Relaxed point defects in MoSeS (P-3m1)

Each is one defect in a periodic cell, named by the atoms that it adds and removes. Nearby atoms may have rearranged, and its site needn't be the most stable one. Unless it was free, the lattice is the bulk crystal's, which may come from another functional.

Br in place of one S atom (BrMo18S17Se18, charge -1, atomic moments summing to 1.8 μB), loosely relaxed in r2SCAN+rVV10:
54
Lattice="9.7246 0 0 4.8623 8.4218 0 0 0 12.8716" pbc="T T T"
Br 9.753 1.9 1.296
S 3.292 1.908 1.588
S 6.504 1.908 1.59
S 4.906 4.717 1.594
S 11.394 4.735 1.567
S 8.134 4.757 1.556
S 6.553 7.489 1.566
S 9.755 7.515 1.582
S 12.993 7.501 1.585
Mo 3.272 0.025 3.101
Mo 6.505 0.02 3.094
Mo 4.896 2.837 3.099
Mo 1.705 2.896 3.095
Mo 8.074 2.93 3.094
Mo 3.27 5.646 3.098
Mo 9.76 5.637 3.099
Mo 6.536 5.653 3.106
Mo 4.927 8.332 3.104
Se 9.75 1.891 4.701
Se 3.273 1.911 4.798
Se 6.521 1.902 4.79
Se 4.9 4.709 4.796
Se 8.137 4.724 4.814
Se 11.39 4.71 4.805
Se 6.537 7.505 4.815
Se 9.761 7.516 4.788
Se 12.993 7.516 4.794
Se 1.58 0.901 8.089
Se 4.821 0.906 8.093
Se 8.059 0.901 8.092
Se 3.199 3.707 8.096
Se 6.44 3.707 8.099
Se 9.683 3.71 8.09
Se 4.821 6.517 8.098
Se 8.058 6.515 8.095
Se 11.308 6.514 8.095
Mo 4.82 2.775 9.792
Mo 8.064 2.772 9.785
Mo 11.307 2.773 9.784
Mo 6.445 5.583 9.791
Mo 9.685 5.589 9.782
Mo 12.926 5.581 9.79
Mo 8.067 8.389 9.783
Mo 11.305 8.388 9.785
Mo 14.546 8.394 9.786
S 1.586 0.899 11.3
S 4.821 0.9 11.308
S 8.055 0.898 11.302
S 3.196 3.707 11.311
S 6.442 3.708 11.31
S 9.683 3.716 11.294
S 4.82 6.518 11.308
S 8.062 6.518 11.304
S 11.304 6.517 11.308

Br in place of one S atom (BrMo38S37Se38, charge +1), relaxed in r2SCAN+rVV10:
114
Lattice="-11.3454 -8.4218 0 -12.9662 5.6145 0 -6.4831 0 -12.8716" pbc="T T T"
Br -17.814 -6.534 -11.572
S -21.09 -6.529 -11.334
S -14.541 -6.53 -11.333
S -25.926 -3.724 -11.324
S -22.69 -3.719 -11.327
S -19.453 -3.702 -11.332
S -16.172 -3.7 -11.332
S -12.939 -3.719 -11.327
S -24.292 -0.917 -11.326
S -21.061 -0.916 -11.326
S -17.812 -0.926 -11.324
S -14.563 -0.912 -11.325
S -11.327 -0.914 -11.324
S -8.103 -0.949 -11.335
S -22.678 1.881 -11.326
S -19.435 1.873 -11.328
S -16.193 1.877 -11.326
S -12.963 1.893 -11.325
S -17.802 4.665 -11.333
Mo -22.688 -5.593 -9.808
Mo -19.476 -5.577 -9.829
Mo -16.152 -5.574 -9.828
Mo -12.942 -5.593 -9.807
Mo -27.55 -2.785 -9.807
Mo -24.305 -2.787 -9.804
Mo -21.064 -2.786 -9.808
Mo -17.812 -2.803 -9.807
Mo -14.562 -2.783 -9.807
Mo -11.323 -2.786 -9.804
Mo -22.676 0.016 -9.802
Mo -19.434 0.009 -9.804
Mo -16.19 0.01 -9.803
Mo -12.946 0.023 -9.802
Mo -9.699 0.023 -9.808
Mo -6.47 -0.03 -9.83
Mo -21.056 2.813 -9.808
Mo -17.813 2.812 -9.808
Mo -14.58 2.825 -9.803
Se -17.815 -6.535 -8.194
Se -14.574 -6.523 -8.116
Se -25.93 -3.724 -8.111
Se -22.687 -3.724 -8.11
Se -19.446 -3.734 -8.117
Se -16.183 -3.733 -8.116
Se -12.944 -3.722 -8.109
Se -9.709 -3.729 -8.107
Se -24.298 -0.918 -8.107
Se -21.059 -0.922 -8.107
Se -17.814 -0.932 -8.112
Se -14.566 -0.918 -8.108
Se -11.323 -0.914 -8.112
Se -8.081 -0.926 -8.116
Se -19.436 1.877 -8.11
Se -16.197 1.88 -8.108
Se -12.959 1.892 -8.108
Se -9.713 1.899 -8.116
Se -17.826 4.687 -8.117
Se -12.971 -7.489 -4.751
Se -11.348 -4.678 -4.751
Se -22.691 -1.874 -4.751
Se -21.071 -4.683 -4.749
Se -17.831 -4.681 -4.748
Se -14.592 -4.679 -4.749
Se -19.448 -1.873 -4.749
Se -16.21 -1.873 -4.746
Se -12.97 -1.87 -4.748
Se -9.725 -1.87 -4.749
Se -6.485 -1.873 -4.746
Se -21.07 0.935 -4.749
Se -17.83 0.934 -4.746
Se -14.59 0.934 -4.746
Se -11.348 0.934 -4.747
Se -8.105 0.934 -4.748
Se -4.869 0.935 -4.75
Se -16.212 3.739 -4.748
Se -12.969 3.739 -4.749
Mo -16.212 -5.618 -3.055
Mo -12.972 -5.616 -3.061
Mo -9.727 -5.616 -3.061
Mo -24.316 -2.813 -3.061
Mo -21.069 -2.813 -3.059
Mo -17.831 -2.811 -3.055
Mo -14.59 -2.81 -3.055
Mo -11.349 -2.804 -3.059
Mo -8.108 -2.81 -3.055
Mo -19.453 -0.003 -3.055
Mo -16.211 -0.003 -3.053
Mo -12.97 -0.002 -3.054
Mo -9.728 -0.002 -3.055
Mo -6.488 -0.003 -3.054
Mo -3.25 -0.005 -3.059
Mo -17.833 2.803 -3.053
Mo -14.592 2.805 -3.055
Mo -11.349 2.804 -3.055
Mo -8.107 2.803 -3.054
S -12.975 -7.492 -1.547
S -17.831 -4.682 -1.534
S -14.59 -4.682 -1.535
S -11.349 -4.675 -1.547
S -8.108 -4.682 -1.535
S -22.689 -1.878 -1.548
S -19.451 -1.876 -1.536
S -16.21 -1.875 -1.534
S -12.969 -1.873 -1.535
S -9.728 -1.872 -1.536
S -6.487 -1.874 -1.534
S -17.833 0.932 -1.533
S -14.59 0.934 -1.533
S -11.349 0.934 -1.534
S -8.107 0.933 -1.533
S -4.866 0.933 -1.535
S -16.212 3.74 -1.535
S -12.97 3.741 -1.536
S -9.727 3.739 -1.535

Br in place of one S atom (BrMo18S17Se18, atomic moments summing to 0.9 μB), relaxed in HSE06:
54
Lattice="9.7246 0 0 4.8623 8.4218 0 0 0 12.8716" pbc="T T T"
Br 9.739 1.895 1.35
S 3.293 1.902 1.6
S 6.492 1.906 1.61
S 4.908 4.716 1.607
S 11.387 4.726 1.6
S 8.132 4.767 1.573
S 6.558 7.488 1.578
S 9.754 7.515 1.595
S 12.988 7.488 1.607
Mo 3.274 0.027 3.098
Mo 6.498 0.013 3.093
Mo 4.889 2.837 3.094
Mo 1.681 2.853 3.074
Mo 8.066 2.937 3.085
Mo 3.273 5.635 3.095
Mo 9.753 5.644 3.097
Mo 6.533 5.654 3.101
Mo 4.934 8.339 3.086
Se 9.726 1.885 4.667
Se 3.262 1.913 4.755
Se 6.512 1.895 4.756
Se 4.899 4.709 4.762
Se 8.134 4.727 4.783
Se 11.382 4.692 4.755
Se 6.528 7.507 4.78
Se 9.759 7.516 4.765
Se 12.991 7.509 4.759
Se 1.582 0.905 8.126
Se 4.825 0.907 8.127
Se 8.067 0.905 8.126
Se 3.206 3.713 8.13
Se 6.444 3.713 8.13
Se 9.687 3.712 8.126
Se 4.825 6.519 8.13
Se 8.065 6.519 8.128
Se 11.31 6.519 8.127
Mo 4.829 2.779 9.794
Mo 8.069 2.78 9.791
Mo 11.313 2.78 9.789
Mo 6.449 5.587 9.794
Mo 9.691 5.589 9.789
Mo 12.933 5.587 9.794
Mo 8.072 8.393 9.789
Mo 11.311 8.393 9.79
Mo 14.553 8.393 9.792
S 1.589 0.903 11.283
S 4.826 0.903 11.289
S 8.063 0.903 11.285
S 3.204 3.711 11.291
S 6.447 3.711 11.291
S 9.688 3.716 11.282
S 4.826 6.519 11.292
S 8.069 6.521 11.287
S 11.308 6.519 11.29

Br in place of one S atom (BrMo18S17Se18, charge -1, atomic moments summing to 1.8 μB), loosely relaxed in HSE06:
54
Lattice="9.7246 0 0 4.8623 8.4218 0 0 0 12.8716" pbc="T T T"
Br 9.761 1.9 1.321
S 3.298 1.91 1.621
S 6.51 1.913 1.622
S 4.911 4.721 1.626
S 11.395 4.75 1.593
S 8.143 4.768 1.585
S 6.563 7.49 1.593
S 9.763 7.523 1.599
S 12.992 7.5 1.606
Mo 3.287 0.015 3.102
Mo 6.506 0.015 3.094
Mo 4.9 2.841 3.105
Mo 1.714 2.914 3.096
Mo 8.08 2.942 3.098
Mo 3.272 5.651 3.102
Mo 6.544 5.657 3.11
Mo 9.764 5.66 3.1
Mo 4.927 8.319 3.103
Se 9.761 1.892 4.675
Se 3.28 1.91 4.768
Se 6.529 1.905 4.761
Se 4.908 4.717 4.767
Se 8.15 4.737 4.789
Se 11.392 4.725 4.782
Se 6.551 7.51 4.789
Se 9.77 7.525 4.769
Se 12.995 7.518 4.772
Se 1.57 0.896 8.115
Se 4.813 0.899 8.117
Se 8.054 0.896 8.116
Se 3.193 3.703 8.12
Se 6.431 3.702 8.121
Se 9.675 3.702 8.115
Se 4.812 6.51 8.121
Se 8.052 6.51 8.117
Se 11.298 6.509 8.118
Mo 4.817 2.77 9.787
Mo 8.057 2.771 9.783
Mo 11.302 2.771 9.781
Mo 6.439 5.579 9.787
Mo 9.679 5.58 9.781
Mo 12.92 5.578 9.787
Mo 8.059 8.385 9.781
Mo 11.3 8.385 9.782
Mo 14.541 8.386 9.783
S 1.578 0.895 11.276
S 4.814 0.895 11.282
S 8.051 0.894 11.277
S 3.192 3.702 11.285
S 6.436 3.703 11.285
S 9.677 3.708 11.274
S 4.814 6.512 11.284
S 8.058 6.513 11.28
S 11.296 6.512 11.282

One interstitial H atom (HMo18S18Se18, charge +1), loosely relaxed in r2SCAN+rVV10:
55
Lattice="9.7245 0 0 4.8622 8.4216 0 0 0 12.8705" pbc="T T T"
H 9.737 2.1 0.286
S 3.26 1.921 1.536
S 6.477 1.92 1.536
S 4.871 4.727 1.539
S 8.106 4.745 1.531
S 11.358 4.739 1.536
S 6.505 7.52 1.524
S 9.73 7.532 1.545
S 12.961 7.521 1.528
S 9.732 1.946 1.636
Mo 4.869 8.417 3.038
Mo 3.24 0.049 3.059
Mo 6.491 0.047 3.059
Mo 4.867 2.845 3.057
Mo 1.67 2.882 3.063
Mo 8.063 2.886 3.057
Mo 6.494 5.665 3.055
Mo 9.729 5.654 3.063
Mo 12.965 5.664 3.054
Se 9.731 1.917 4.705
Se 4.872 4.729 4.745
Se 9.731 7.534 4.748
Se 3.257 1.919 4.759
Se 6.485 1.918 4.757
Se 8.105 4.736 4.76
Se 11.359 4.735 4.761
Se 6.489 7.53 4.751
Se 12.976 7.532 4.75
Se 1.587 0.894 8.13
Se 4.825 0.896 8.135
Se 8.062 0.895 8.13
Se 3.205 3.706 8.131
Se 6.443 3.706 8.13
Se 9.687 3.706 8.135
Se 4.824 6.509 8.131
Se 8.07 6.51 8.137
Se 11.303 6.51 8.137
Mo 4.828 2.772 9.823
Mo 8.065 2.769 9.817
Mo 11.315 2.768 9.818
Mo 6.449 5.579 9.823
Mo 9.691 5.579 9.832
Mo 12.931 5.579 9.823
Mo 8.072 8.385 9.826
Mo 11.309 8.384 9.826
Mo 14.552 8.384 9.816
S 1.582 0.894 11.336
S 4.825 0.898 11.343
S 8.068 0.895 11.336
S 3.205 3.703 11.339
S 6.445 3.703 11.339
S 9.687 3.685 11.34
S 4.825 6.512 11.339
S 8.064 6.51 11.345
S 11.311 6.511 11.345

One interstitial H atom (HMo18S18Se18, charge -1), loosely relaxed in r2SCAN+rVV10:
55
Lattice="9.7245 0 0 4.8622 8.4216 0 0 0 12.8705" pbc="T T T"
S 3.252 1.898 1.531
S 6.488 1.869 1.487
S 9.764 1.894 1.526
S 4.88 4.713 1.517
S 8.129 4.733 1.492
S 11.371 4.697 1.543
S 6.504 7.53 1.527
S 9.749 7.511 1.526
S 12.993 7.507 1.544
Mo 8.106 2.846 2.942
Mo 6.5 0.026 3.043
Mo 4.896 2.829 3.023
Mo 6.512 5.644 3.017
Mo 9.745 5.638 3.045
Mo 0.031 0.034 3.071
Mo 3.267 0.024 3.053
Mo 1.635 2.816 3.077
Mo 3.266 5.626 3.053
Se 3.294 1.9 4.733
Se 6.544 1.911 4.709
Se 4.909 4.698 4.724
Se 8.127 4.67 4.699
Se 11.37 4.708 4.748
Se 6.516 7.511 4.747
Se 9.755 7.508 4.738
Se 12.984 7.504 4.745
Se 9.804 1.853 4.845
H 1.163 1.126 5.845
Se 4.85 0.906 8.138
Se 8.092 0.906 8.135
Se 3.227 3.713 8.137
Se 6.469 3.713 8.138
Se 9.716 3.71 8.138
Se 4.851 6.522 8.136
Se 8.091 6.521 8.143
Se 11.332 6.521 8.138
Se 1.618 0.901 8.161
Mo 1.613 2.774 9.841
Mo 4.853 2.78 9.83
Mo 8.095 2.78 9.829
Mo 3.232 5.59 9.828
Mo 6.473 5.586 9.833
Mo 9.717 5.587 9.83
Mo 4.858 8.396 9.838
Mo 8.096 8.392 9.846
Mo 11.337 8.393 9.829
S 3.23 3.716 11.349
S 6.471 3.711 11.349
S 11.334 6.521 11.349
S 1.61 0.904 11.363
S 4.855 0.906 11.351
S 8.092 0.906 11.35
S 9.712 3.712 11.351
S 4.849 6.519 11.351
S 8.091 6.515 11.353

One interstitial H atom (HMo18S18Se18, atomic moments summing to 0.8 μB), loosely relaxed in r2SCAN+rVV10:
55
Lattice="9.7245 0 0 4.8622 8.4216 0 0 0 12.8705" pbc="T T T"
S 3.26 1.895 1.528
S 6.497 1.879 1.493
S 9.761 1.895 1.544
S 4.89 4.707 1.518
S 8.134 4.73 1.493
S 11.382 4.694 1.539
S 6.509 7.522 1.526
S 9.759 7.507 1.527
S 13.007 7.509 1.538
Mo 3.273 0.019 3.045
Mo 6.517 0.016 3.044
Mo 4.895 2.826 3.03
Mo 8.1 2.852 2.967
Mo 6.515 5.638 3.027
Mo 9.76 5.632 3.046
Mo 0.034 0.019 3.07
Mo 1.652 2.823 3.07
Mo 3.275 5.631 3.052
Se 3.301 1.895 4.728
Se 6.536 1.903 4.71
Se 4.908 4.695 4.728
Se 8.136 4.687 4.712
Se 11.381 4.707 4.747
Se 6.529 7.49 4.735
Se 9.761 7.507 4.735
Se 12.993 7.503 4.746
Se 9.806 1.86 4.834
H 1.027 1.279 5.914
Se 4.851 0.902 8.136
Se 8.089 0.903 8.137
Se 3.228 3.71 8.136
Se 6.469 3.71 8.137
Se 9.71 3.709 8.136
Se 4.848 6.516 8.136
Se 8.091 6.515 8.137
Se 11.331 6.517 8.137
Se 1.613 0.899 8.161
Mo 1.611 2.779 9.832
Mo 4.852 2.776 9.827
Mo 8.093 2.776 9.828
Mo 3.231 5.584 9.826
Mo 6.473 5.585 9.828
Mo 9.714 5.582 9.827
Mo 4.849 8.389 9.832
Mo 8.101 8.387 9.834
Mo 11.336 8.391 9.827
S 1.609 0.9 11.348
S 4.852 0.902 11.348
S 8.09 0.902 11.348
S 3.229 3.71 11.347
S 6.469 3.709 11.346
S 9.711 3.708 11.348
S 4.848 6.515 11.347
S 8.092 6.513 11.348
S 11.332 6.516 11.346

One interstitial H atom (HMo18S18Se18, charge +1), loosely relaxed in HSE06:
55
Lattice="9.7245 0 0 4.8622 8.4216 0 0 0 12.8705" pbc="T T T"
H 9.743 2.071 0.321
S 3.271 1.928 1.564
S 6.483 1.927 1.564
S 4.878 4.735 1.568
S 11.366 4.749 1.563
S 8.112 4.753 1.559
S 6.513 7.526 1.552
S 9.737 7.539 1.574
S 12.967 7.527 1.556
S 9.737 1.949 1.665
Mo 4.875 8.421 3.043
Mo 3.246 0.056 3.064
Mo 6.499 0.055 3.065
Mo 1.678 2.89 3.062
Mo 4.875 2.852 3.062
Mo 8.067 2.895 3.062
Mo 6.502 5.672 3.06
Mo 9.736 5.659 3.068
Mo 12.971 5.672 3.059
Se 3.266 1.928 4.738
Se 6.492 1.927 4.738
Se 9.739 1.925 4.68
Se 4.881 4.738 4.725
Se 8.112 4.745 4.741
Se 11.368 4.743 4.74
Se 6.497 7.537 4.731
Se 9.74 7.543 4.728
Se 12.985 7.539 4.731
Se 1.578 0.887 8.15
Se 8.054 0.887 8.15
Se 3.196 3.698 8.15
Se 6.435 3.698 8.15
Se 4.816 0.888 8.154
Se 9.678 3.699 8.154
Se 4.816 6.502 8.15
Se 8.062 6.504 8.157
Se 11.295 6.504 8.156
Mo 4.821 2.766 9.816
Mo 8.058 2.763 9.811
Mo 11.308 2.763 9.812
Mo 6.442 5.573 9.816
Mo 9.684 5.573 9.825
Mo 12.924 5.573 9.816
Mo 8.065 8.379 9.82
Mo 11.303 8.379 9.82
Mo 14.545 8.378 9.811
S 1.574 0.888 11.308
S 4.818 0.892 11.313
S 8.062 0.89 11.308
S 3.197 3.697 11.309
S 6.438 3.697 11.309
S 9.679 3.682 11.31
S 4.818 6.505 11.309
S 8.057 6.504 11.314
S 11.303 6.505 11.314

One interstitial H atom (HMo18S18Se18, atomic moments summing to 0.9 μB), relaxed in HSE06:
55
Lattice="9.7245 0 0 4.8622 8.4216 0 0 0 12.8705" pbc="T T T"
H 9.772 1.982 0.367
S 11.378 4.802 1.539
S 12.949 7.524 1.549
S 3.274 1.928 1.586
S 6.499 1.934 1.579
S 4.875 4.742 1.592
S 8.133 4.749 1.577
S 6.531 7.513 1.57
S 9.752 7.541 1.588
S 9.795 1.92 1.724
Mo 3.268 0.036 3.075
Mo 6.507 0.059 3.08
Mo 4.885 2.86 3.073
Mo 8.087 2.893 3.073
Mo 11.439 3.003 3.067
Mo 6.513 5.663 3.073
Mo 9.76 5.668 3.083
Mo 12.961 5.692 3.078
Mo 4.845 8.346 3.056
Se 3.27 1.924 4.74
Se 6.505 1.938 4.746
Se 9.791 1.909 4.66
Se 4.885 4.74 4.733
Se 8.13 4.739 4.747
Se 6.519 7.526 4.742
Se 9.749 7.547 4.741
Se 11.376 4.78 4.788
Se 12.972 7.543 4.768
Se 1.567 0.887 8.134
Se 4.805 0.889 8.138
Se 8.045 0.889 8.134
Se 3.187 3.697 8.134
Se 6.424 3.698 8.135
Se 9.667 3.698 8.136
Se 4.806 6.502 8.135
Se 8.049 6.504 8.14
Se 11.286 6.505 8.139
Mo 4.809 2.764 9.803
Mo 8.048 2.764 9.798
Mo 11.295 2.763 9.797
Mo 6.43 5.571 9.802
Mo 9.672 5.572 9.806
Mo 12.912 5.571 9.801
Mo 8.053 8.378 9.805
Mo 11.291 8.379 9.805
Mo 14.533 8.377 9.797
S 1.563 0.888 11.294
S 4.807 0.891 11.301
S 8.051 0.89 11.296
S 3.185 3.696 11.297
S 6.427 3.697 11.299
S 9.669 3.689 11.295
S 4.806 6.504 11.297
S 8.047 6.503 11.301
S 11.291 6.505 11.299

One interstitial H atom (HMo18S18Se18, charge -1), loosely relaxed in HSE06:
55
Lattice="9.7245 0 0 4.8622 8.4216 0 0 0 12.8705" pbc="T T T"
S 6.475 1.866 1.512
S 4.881 4.721 1.55
S 8.133 4.761 1.513
S 3.247 1.906 1.564
S 9.766 1.901 1.562
S 11.371 4.704 1.583
S 6.502 7.542 1.561
S 9.748 7.52 1.554
S 12.995 7.515 1.582
Mo 8.095 2.865 2.915
Mo 4.895 2.835 3.033
Mo 6.514 5.653 3.026
Mo 0.033 0.04 3.087
Mo 3.271 0.032 3.059
Mo 6.496 0.026 3.052
Mo 1.638 2.82 3.096
Mo 3.27 5.633 3.065
Mo 9.746 5.654 3.053
Se 3.303 1.906 4.716
Se 6.563 1.923 4.681
Se 4.916 4.704 4.707
Se 8.133 4.664 4.673
Se 11.37 4.721 4.733
Se 6.524 7.507 4.725
Se 9.754 7.518 4.722
Se 12.983 7.511 4.728
Se 9.838 1.838 4.878
H 1.195 1.158 5.806
Se 1.614 0.891 8.185
Se 4.846 0.897 8.156
Se 8.09 0.896 8.154
Se 3.223 3.703 8.156
Se 6.466 3.705 8.154
Se 9.712 3.702 8.156
Se 4.846 6.514 8.156
Se 8.088 6.513 8.159
Se 11.328 6.512 8.154
Mo 1.61 2.771 9.832
Mo 4.85 2.773 9.822
Mo 8.091 2.772 9.821
Mo 3.228 5.58 9.821
Mo 6.47 5.579 9.823
Mo 9.712 5.579 9.822
Mo 4.85 8.386 9.831
Mo 8.096 8.383 9.835
Mo 11.334 8.386 9.821
S 1.607 0.896 11.329
S 4.852 0.899 11.321
S 8.087 0.899 11.321
S 3.228 3.708 11.32
S 6.468 3.704 11.318
S 9.707 3.704 11.321
S 4.845 6.509 11.321
S 8.088 6.507 11.322
S 11.33 6.512 11.318

Br in place of one S atom (BrMo18S17Se18, atomic moments summing to 0.9 μB), relaxed in r2SCAN+rVV10:
54
Lattice="9.7245 0 0 4.8622 8.4216 0 0 0 12.8705" pbc="T T T"
Br 9.724 1.875 1.312
S 8.113 4.732 1.548
S 3.275 1.879 1.575
S 6.476 1.884 1.583
S 4.888 4.694 1.58
S 11.37 4.703 1.575
S 6.534 7.469 1.552
S 9.737 7.49 1.573
S 12.976 7.471 1.585
Mo 3.254 0.001 3.095
Mo 1.662 2.829 3.072
Mo 4.873 2.815 3.089
Mo 8.051 2.901 3.085
Mo 3.256 5.614 3.092
Mo 6.514 5.63 3.097
Mo 9.734 5.617 3.094
Mo 4.915 8.325 3.091
Mo 11.344 8.417 3.092
Se 9.713 1.865 4.694
Se 3.248 1.889 4.779
Se 6.492 1.875 4.783
Se 4.878 4.685 4.789
Se 8.115 4.697 4.804
Se 11.365 4.67 4.78
Se 6.508 7.484 4.805
Se 9.742 7.491 4.787
Se 12.975 7.489 4.785
Se 1.596 0.917 8.111
Se 4.839 0.92 8.111
Se 8.081 0.918 8.112
Se 3.22 3.725 8.116
Se 6.457 3.725 8.116
Se 9.7 3.724 8.11
Se 4.838 6.531 8.116
Se 8.078 6.53 8.112
Se 11.324 6.531 8.113
Mo 4.841 2.791 9.807
Mo 8.082 2.793 9.802
Mo 11.327 2.793 9.8
Mo 6.463 5.6 9.806
Mo 9.703 5.602 9.8
Mo 12.946 5.598 9.807
Mo 8.086 8.404 9.799
Mo 11.322 8.405 9.8
Mo 14.566 8.405 9.802
S 1.604 0.915 11.314
S 4.839 0.915 11.323
S 8.075 0.915 11.316
S 3.217 3.723 11.326
S 6.46 3.723 11.326
S 9.702 3.73 11.312
S 4.839 6.532 11.326
S 8.082 6.533 11.32
S 11.321 6.532 11.323

Br in place of one S atom (BrMo18S17Se18, charge +1), relaxed in HSE06:
54
Lattice="9.7245 0 0 4.8622 8.4216 0 0 0 12.8705" pbc="T T T"
Br 9.737 1.887 1.34
S 3.28 1.887 1.577
S 6.473 1.886 1.576
S 4.877 4.695 1.579
S 8.106 4.721 1.571
S 11.372 4.717 1.576
S 6.513 7.479 1.571
S 9.739 7.502 1.585
S 12.966 7.482 1.576
Mo 3.246 0.016 3.079
Mo 6.5 0.016 3.082
Mo 1.67 2.842 3.055
Mo 4.875 2.817 3.074
Mo 8.077 2.847 3.054
Mo 3.251 5.63 3.075
Mo 6.496 5.628 3.076
Mo 9.736 5.619 3.079
Mo 4.877 8.387 3.054
Se 3.251 1.897 4.743
Se 6.506 1.897 4.744
Se 9.74 1.888 4.666
Se 4.878 4.694 4.746
Se 8.112 4.687 4.744
Se 11.366 4.685 4.742
Se 6.488 7.5 4.745
Se 9.738 7.5 4.744
Se 12.994 7.503 4.744
Se 1.601 0.919 8.145
Se 4.842 0.92 8.146
Se 8.083 0.919 8.145
Se 3.223 3.727 8.148
Se 6.462 3.727 8.148
Se 9.704 3.727 8.145
Se 4.842 6.532 8.148
Se 8.083 6.533 8.146
Se 11.326 6.533 8.146
Mo 4.847 2.794 9.812
Mo 8.087 2.795 9.809
Mo 11.331 2.795 9.809
Mo 6.467 5.601 9.812
Mo 9.709 5.604 9.809
Mo 12.95 5.601 9.812
Mo 8.09 8.407 9.809
Mo 11.328 8.407 9.809
Mo 14.571 8.407 9.809
S 1.605 0.916 11.301
S 4.844 0.917 11.307
S 8.082 0.917 11.301
S 3.223 3.726 11.309
S 6.465 3.725 11.309
S 9.706 3.73 11.301
S 4.844 6.534 11.309
S 8.085 6.533 11.308
S 11.326 6.534 11.307

F in place of one S atom (FMo38S37Se38, charge +1), relaxed in r2SCAN+rVV10:
114
Lattice="-11.3452 -8.4216 0 -12.9659 5.6144 0 -6.483 0 -12.8705" pbc="T T T"
S -21.024 -6.52 -11.363
S -14.605 -6.519 -11.362
S -19.426 -3.759 -11.363
S -16.198 -3.756 -11.362
S -25.939 -3.713 -11.365
S -22.685 -3.721 -11.374
S -12.944 -3.717 -11.374
S -24.301 -0.913 -11.375
S -21.056 -0.924 -11.375
S -17.811 -0.94 -11.365
S -14.566 -0.917 -11.37
S -11.311 -0.903 -11.366
S -8.063 -0.893 -11.365
S -22.67 1.893 -11.376
S -19.432 1.882 -11.375
S -16.196 1.887 -11.371
S -12.955 1.896 -11.371
S -17.838 4.721 -11.362
F -17.807 -6.531 -11.049
Mo -22.673 -5.593 -9.858
Mo -12.955 -5.591 -9.858
Mo -24.306 -2.781 -9.853
Mo -21.055 -2.796 -9.858
Mo -14.57 -2.791 -9.856
Mo -11.319 -2.781 -9.854
Mo -22.675 0.019 -9.856
Mo -19.434 0.007 -9.855
Mo -16.191 0.012 -9.851
Mo -12.943 0.025 -9.852
Mo -21.048 2.829 -9.86
Mo -17.816 2.828 -9.857
Mo -14.58 2.832 -9.851
Mo -19.433 -5.599 -9.823
Mo -16.196 -5.597 -9.823
Mo -27.565 -2.771 -9.839
Mo -17.813 -2.82 -9.84
Mo -9.682 0.035 -9.841
Mo -6.468 0.021 -9.823
Se -25.928 -3.719 -8.154
Se -22.684 -3.724 -8.161
Se -19.45 -3.74 -8.15
Se -12.944 -3.72 -8.161
Se -9.704 -3.725 -8.161
Se -24.3 -0.912 -8.159
Se -21.059 -0.924 -8.16
Se -17.815 -0.93 -8.157
Se -14.567 -0.92 -8.158
Se -11.322 -0.91 -8.157
Se -19.434 1.883 -8.162
Se -16.198 1.887 -8.158
Se -12.953 1.896 -8.157
Se -17.814 -6.532 -8.14
Se -14.577 -6.51 -8.149
Se -16.177 -3.737 -8.149
Se -8.072 -0.924 -8.149
Se -9.709 1.908 -8.149
Se -17.833 4.689 -8.148
Se -12.965 -7.484 -4.759
Se -21.07 -4.676 -4.759
Se -17.829 -4.677 -4.761
Se -14.585 -4.679 -4.761
Se -11.343 -4.679 -4.758
Se -22.69 -1.87 -4.758
Se -19.452 -1.87 -4.76
Se -16.208 -1.871 -4.763
Se -12.962 -1.875 -4.761
Se -9.723 -1.873 -4.759
Se -6.481 -1.869 -4.761
Se -21.069 0.938 -4.759
Se -17.827 0.937 -4.763
Se -14.584 0.935 -4.764
Se -11.344 0.934 -4.762
Se -8.103 0.937 -4.76
Se -4.86 0.937 -4.76
Se -16.205 3.746 -4.762
Se -12.965 3.744 -4.762
Mo -16.209 -5.614 -3.069
Mo -12.967 -5.614 -3.067
Mo -9.724 -5.614 -3.066
Mo -24.312 -2.809 -3.068
Mo -21.073 -2.807 -3.064
Mo -17.831 -2.807 -3.069
Mo -14.588 -2.808 -3.069
Mo -11.345 -2.809 -3.064
Mo -8.103 -2.807 -3.066
Mo -19.449 0.001 -3.068
Mo -16.208 -0.001 -3.071
Mo -12.966 -0.003 -3.07
Mo -9.725 -0.001 -3.067
Mo -6.483 0.001 -3.067
Mo -3.241 0.001 -3.065
Mo -17.827 2.808 -3.069
Mo -14.586 2.805 -3.07
Mo -11.346 2.805 -3.068
Mo -8.106 2.808 -3.067
S -16.209 -1.871 -1.551
S -17.826 0.937 -1.551
S -14.586 0.933 -1.552
S -12.963 -7.484 -1.544
S -17.83 -4.677 -1.549
S -14.589 -4.678 -1.548
S -11.346 -4.685 -1.542
S -8.102 -4.678 -1.547
S -22.696 -1.87 -1.542
S -19.451 -1.869 -1.548
S -12.968 -1.874 -1.548
S -9.722 -1.873 -1.546
S -6.48 -1.87 -1.548
S -11.346 0.933 -1.549
S -8.104 0.936 -1.548
S -4.862 0.938 -1.548
S -16.205 3.742 -1.549
S -12.967 3.74 -1.549
S -9.728 3.742 -1.547
